Relaxed crystal structures

K2SeCl4 (I4/mmm), relaxed in r2SCAN+rVV10:
{"group": "I4/mmm", "cell": {"a": 7.069, "c": 8.042}, "sites": [["K", "4d", 0, 0.5, 0.25], ["Se", "2a", 0, 0, 0], ["Cl", "8h", 0.2457, 0.2457, 0]]}

KSnCl3 (Pna21), relaxed in r2SCAN+rVV10:
{"group": "Pna2_1", "cell": {"a": 8.136, "b": 7.579, "c": 9.955}, "sites": [["K", "4a", -0.006, 1.0078, 0.25], ["Sn", "4a", 0.0651, 0.4976, -0.0279], ["Cl", "4a", 0.3631, 0.1106, 0.2298], ["Cl", "4a", 0.4017, 0.7199, 0.0069], ["Cl", "4a", 0.8246, 0.33, 0.8628]]}

KIn3Cl4 (R3m), relaxed in r2SCAN+rVV10:
{"group": "R3m", "cell": {"a": 10.736, "c": 6.578}, "sites": [["K", "3a", 0, 0, 0.01], ["In", "9b", 0.486, 0.514, 0.073], ["Cl", "3a", 0, 0, 0.5169], ["Cl", "9b", 0.5001, 0.4999, 0.5122]]}

K2PbSnCl6 (P21/c), relaxed in r2SCAN+rVV10:
{"group": "P2_1/n", "cell": {"a": 7.217, "b": 7.901, "c": 10.581, "beta": 90.27}, "sites": [["K", "4e", 0.965, 0.0892, 0.2509], ["Sn", "2b", 0.5, 0, 0], ["Pb", "2c", 0.5, 0, 0.5], ["Cl", "4e", 0.1332, 0.4518, 0.2531], ["Cl", "4e", 0.6772, 0.3068, 0.0652], ["Cl", "4e", 0.6826, 0.3112, 0.4351]]}

K2PbSnBr2Cl4 (P21/c), relaxed in r2SCAN+rVV10:
{"group": "P2_1/n", "cell": {"a": 7.268, "b": 7.861, "c": 11.149, "beta": 90.87}, "sites": [["K", "4e", 0.9381, 0.0815, 0.2525], ["Sn", "2b", 0.5, 0, 0], ["Pb", "2c", 0.5, 0, 0.5], ["Br", "4e", 0.1369, 0.4543, 0.2536], ["Cl", "4e", 0.6842, 0.3025, 0.0665], ["Cl", "4e", 0.6892, 0.3061, 0.432]]}

K2PbSnI2Cl4 (P21/c), relaxed in r2SCAN+rVV10:
{"group": "P2_1/n", "cell": {"a": 7.31, "b": 7.859, "c": 11.993, "beta": 91.17}, "sites": [["K", "4e", 0.8998, 0.0681, 0.2524], ["Sn", "2b", 0.5, 0, 0], ["Pb", "2c", 0.5, 0, 0.5], ["I", "4e", 0.1371, 0.4575, 0.2539], ["Cl", "4e", 0.6921, 0.2961, 0.067], ["Cl", "4e", 0.6968, 0.2996, 0.4315]]}

K2PbSnI2Cl4 (P21/c), relaxed in r2SCAN+rVV10:
{"group": "P2_1/c", "cell": {"a": 7.301, "b": 7.854, "c": 13.925, "beta": 120.44}, "sites": [["K", "4e", 0.3522, 0.0687, 0.7525], ["Pb", "2a", 0, 0, 0], ["Sn", "2d", 0.5, 0, 0.5], ["I", "4e", 0.1192, 0.0395, 0.2539], ["Cl", "4e", 0.2648, 0.6999, 0.0685], ["Cl", "4e", 0.3753, 0.2035, 0.067]]}

K2PbSnIBrCl4 (P-1), relaxed in r2SCAN+rVV10:
{"group": "P-1", "cell": {"a": 7.307, "b": 7.837, "c": 11.568, "alpha": 89.98, "beta": 91.03, "gamma": 89.69}, "sites": [["K", "2i", 0.942, 0.0666, 0.2521], ["K", "2i", 0.6046, 0.5842, 0.2471], ["Sn", "1d", 0.5, 0, 0], ["Sn", "1g", 0, 0.5, 0.5], ["Pb", "1f", 0.5, 0, 0.5], ["Pb", "1c", 0, 0.5, 0], ["I", "2i", 0.1604, 0.4584, 0.254], ["Br", "2i", 0.3852, 0.9556, 0.2466], ["Cl", "2i", 0.6935, 0.2957, 0.0699], ["Cl", "2i", 0.8171, 0.8043, 0.4362], ["Cl", "2i", 0.6992, 0.2986, 0.4278], ["Cl", "2i", 0.813, 0.8083, 0.0644]]}

CsKPbSnBr2Cl4 (P-1), relaxed in r2SCAN+rVV10:
{"group": "P-1", "cell": {"a": 7.455, "b": 7.881, "c": 11.522, "alpha": 90.05, "beta": 90.52, "gamma": 88.4}, "sites": [["K", "2i", 0.9409, 0.0621, 0.2522], ["Cs", "2i", 0.5311, 0.5644, 0.2495], ["Sn", "1d", 0.5, 0, 0], ["Sn", "1g", 0, 0.5, 0.5], ["Pb", "1f", 0.5, 0, 0.5], ["Pb", "1c", 0, 0.5, 0], ["Br", "2i", 0.0704, 0.4527, 0.2527], ["Br", "2i", 0.3933, 1.0179, 0.2473], ["Cl", "2i", 0.6918, 0.297, 0.0335], ["Cl", "2i", 0.8157, 0.8053, 0.4396], ["Cl", "2i", 0.6965, 0.3026, 0.4678], ["Cl", "2i", 0.8095, 0.809, 0.0625]]}

RbKPbSnBr2Cl4 (P-1), relaxed in r2SCAN+rVV10:
{"group": "P-1", "cell": {"a": 7.314, "b": 7.91, "c": 11.306, "alpha": 90.04, "beta": 90.76, "gamma": 89.12}, "sites": [["K", "2i", 0.9325, 0.078, 0.2527], ["Rb", "2i", 0.5505, 0.5786, 0.2485], ["Sn", "1d", 0.5, 0, 0], ["Sn", "1g", 0, 0.5, 0.5], ["Pb", "1f", 0.5, 0, 0.5], ["Pb", "1c", 0, 0.5, 0], ["Br", "2i", 0.1116, 0.4546, 0.2532], ["Br", "2i", 0.3714, 0.9804, 0.2467], ["Cl", "2i", 0.6869, 0.2995, 0.0547], ["Cl", "2i", 0.8174, 0.8041, 0.4359], ["Cl", "2i", 0.6918, 0.3036, 0.4448], ["Cl", "2i", 0.8119, 0.8079, 0.0662]]}

RbKPbSnBr2Cl4 (P21/m), relaxed in r2SCAN+rVV10:
{"group": "P2_1/m", "cell": {"a": 8.447, "b": 4.458, "c": 16.008, "beta": 89.91}, "sites": [["K", "2e", 0.0855, 0.25, 0.1653], ["Rb", "2e", 0.5773, 0.25, 0.3312], ["Sn", "2e", 0.3784, 0.25, 0.9307], ["Pb", "2e", 0.8853, 0.25, 0.5739], ["Cl", "2e", 0.201, 0.25, 0.8037], ["Cl", "2e", 0.7121, 0.25, 0.7095], ["Br", "2e", 0.3135, 0.25, 0.5048], ["Br", "2e", 0.82, 0.25, 0.9965], ["Cl", "2e", 0.4635, 0.25, 0.1421], ["Cl", "2e", 0.9559, 0.25, 0.3534]]}

RbKPbSnBr2Cl4 (P21/m), relaxed in r2SCAN+rVV10:
{"group": "P2_1/m", "cell": {"a": 8.089, "b": 4.393, "c": 16.827, "beta": 89.39}, "sites": [["K", "2e", 0.368, 0.25, 0.6958], ["Rb", "2e", 0.872, 0.25, 0.7975], ["Sn", "2e", 0.2469, 0.25, 0.4515], ["Pb", "2e", 0.7436, 0.25, 0.0489], ["Cl", "2e", 0.3455, 0.25, 0.2966], ["Cl", "2e", 0.8266, 0.25, 0.211], ["Cl", "2e", 0.1279, 0.25, 0.0537], ["Cl", "2e", 0.6317, 0.25, 0.4472], ["Br", "2e", -0.016, 0.25, 0.5988], ["Br", "2e", 0.4931, 0.25, 0.8991]]}

Cs2PbSnBr2Cl4 (P21/m), relaxed in r2SCAN+rVV10:
{"group": "P2_1/m", "cell": {"a": 9.441, "b": 4.373, "c": 16.307, "beta": 89.98}, "sites": [["Cs", "2e", 0.406, 0.25, 0.6655], ["Cs", "2e", 0.9115, 0.25, 0.8312], ["Sn", "2e", 0.1702, 0.25, 0.4361], ["Pb", "2e", 0.6722, 0.25, 0.0626], ["Cl", "2e", 0.3006, 0.25, 0.2972], ["Cl", "2e", 0.8031, 0.25, 0.2091], ["Cl", "2e", 0.1581, 0.25, -0.0005], ["Cl", "2e", 0.6602, 0.25, 0.506], ["Br", "2e", 0.0216, 0.25, 0.6235], ["Br", "2e", 0.5319, 0.25, 0.8803]]}

K2PbSnBr2Cl4 (P21/m), relaxed in r2SCAN+rVV10:
{"group": "P2_1/m", "cell": {"a": 8.029, "b": 4.34, "c": 16.634, "beta": 89.93}, "sites": [["K", "2e", 0.369, 0.25, 0.6984], ["K", "2e", 0.8721, 0.25, 0.7968], ["Sn", "2e", 0.2476, 0.25, 0.4493], ["Pb", "2e", 0.7461, 0.25, 0.0494], ["Cl", "2e", 0.3378, 0.25, 0.2915], ["Cl", "2e", 0.8385, 0.25, 0.2126], ["Cl", "2e", 0.1296, 0.25, 0.0575], ["Cl", "2e", 0.6296, 0.25, 0.4444], ["Br", "2e", 0.9853, 0.25, 0.6009], ["Br", "2e", 0.4935, 0.25, 0.8973]]}

K2PbSnBr2Cl4 (P21/c), relaxed in r2SCAN+rVV10:
{"group": "P2_1/c", "cell": {"a": 10.562, "b": 7.339, "c": 8.112, "beta": 91.23}, "sites": [["K", "4e", 0.2369, 0.0234, 0.5954], ["Pb", "2a", 0, 0, 0], ["Sn", "2b", 0.5, 0, 0], ["Br", "4e", 0.43, 0.1708, 0.3129], ["Cl", "4e", 0.0566, 0.1785, 0.3116], ["Cl", "4e", 0.2513, 0.6324, 0.4521]]}

K2PbSnBr2Cl4 (P1), relaxed in r2SCAN+rVV10:
{"group": "P1", "cell": {"a": 7.257, "b": 8.263, "c": 10.536, "alpha": 89.81, "beta": 90.5, "gamma": 87.37}, "sites": [["K", "1a", 0.968, 0.092, 0.251], ["K", "1a", 0.0367, 0.9273, 0.7496], ["K", "1a", 0.4941, 0.6065, 0.232], ["K", "1a", 0.4712, 0.4082, 0.7294], ["Sn", "1a", 0.5003, 1.0131, -0.0201], ["Sn", "1a", 0.9868, 0.5082, 0.4855], ["Pb", "1a", 0.4992, 0.002, 0.4844], ["Pb", "1a", -0.0159, 0.5127, -0.0199], ["Br", "1a", 0.6605, 0.3081, 0.0492], ["Br", "1a", 0.3248, 0.6853, 0.9308], ["Br", "1a", 0.6611, 0.3299, 0.4286], ["Br", "1a", 0.3146, 0.702, 0.5429], ["Cl", "1a", 0.8138, 0.8552, 0.0395], ["Cl", "1a", 0.1651, 0.2343, 0.8992], ["Cl", "1a", 0.8195, 0.7763, 0.3971], ["Cl", "1a", 0.1712, 0.1636, 0.5368], ["Cl", "1a", 0.1112, 0.448, 0.2391], ["Cl", "1a", 0.8435, 0.5903, 0.7306], ["Cl", "1a", 0.3757, 0.972, 0.2292], ["Cl", "1a", 0.6361, 0.0581, 0.7367]]}
